Relaxed surfaces of YHfN2 (R-3m)

Miller indices refer to the conventional cell with roughly a = 3.3 Å, c = 16.3 Å. A slab's termination, or an adsorbate's site, needn't be the most stable one. Unless it was free, the lattice is the bulk crystal's, which may come from another functional.

A (10-14) slab (7 Hf, 14 N and 7 Y atoms), relaxed in PBEsol:
28
Lattice="3.2752 0 0 0 6.6206 0 0 0 29.4158" pbc="T T F"
Y 1.638 1.747 7.734
N 0 3.546 7.695
N 0 6.6 7.782
Hf 1.638 5.064 7.89
N 1.638 5.134 9.961
Hf 0 0.102 10.079
N 1.638 1.624 10.069
Y 0 3.35 10.092
N 0 0.136 12.324
Hf 1.638 1.69 12.372
Y 1.638 5.001 12.371
N 0 3.242 12.482
N 1.638 1.761 14.638
Y 0 0 14.708
Hf 0 3.31 14.708
N 1.638 4.86 14.778
N 0 3.379 16.934
Y 1.638 1.619 17.045
Hf 1.638 4.931 17.043
N 0 6.484 17.092
Y 0 3.271 19.324
N 1.638 4.997 19.347
Hf 0 6.519 19.337
N 1.638 1.486 19.454
Hf 1.638 1.556 21.526
N 0 0.021 21.633
N 0 3.075 21.721
Y 1.638 4.874 21.682

A (10-17) slab (14 Hf, 28 N and 14 Y atoms), relaxed in PBEsol:
56
Lattice="6.5504 0 0 -1.6376 8.5634 0 0 0 27.8995" pbc="T T F"
Y 4.916 8.206 7.658
N -0.098 6.794 8.288
N 3.376 6.799 8.297
Hf 1.634 5.497 8.7
Hf 4.916 5.333 8.802
N 0.03 3.947 9.009
N 3.255 3.912 8.961
Y 1.647 2.248 9.373
Y 4.899 2.206 9.415
N 0.001 0.488 9.855
N 3.276 0.561 10.033
Hf 0.035 7.65 10.331
Hf 3.245 7.643 10.333
N 4.913 6.046 10.75
N 1.642 6.071 10.694
Y 0.011 4.363 11.32
Y 3.265 4.361 11.313
N 1.634 2.698 11.747
N 4.917 2.7 11.758
Hf 0.004 1.191 12.098
Hf 3.274 1.213 12.149
N -0.003 8.252 12.497
N 3.278 8.252 12.492
Y 1.637 6.585 13.053
Y 4.915 6.577 13.071
N -0.001 4.914 13.619
N 3.277 4.913 13.622
Hf 4.918 3.39 13.944
Hf 1.633 3.392 13.955
N 0.001 1.868 14.28
N 3.274 1.868 14.278
Y 1.636 0.204 14.829
Y 4.913 0.197 14.847
N 1.634 7.093 15.408
N 4.915 7.093 15.402
Hf -0.004 5.591 15.802
Hf 3.277 5.568 15.75
N 1.633 4.082 16.142
N 4.916 4.084 16.153
Y -0.011 2.418 16.58
Y 3.286 2.421 16.586
N 1.637 0.736 17.15
N 4.909 0.71 17.206
Hf 1.668 7.701 17.567
Hf 4.878 7.695 17.569
N 3.274 6.221 17.867
N -0.001 6.293 18.045
Y 4.903 4.533 18.526
Y 1.651 4.575 18.484
N -0.03 2.834 18.89
N 3.295 2.869 18.938
Hf 1.634 1.448 19.097
Hf 4.917 1.284 19.2
N 1.536 8.546 19.602
N -1.54 8.55 19.612
Y -0.003 7.139 20.241
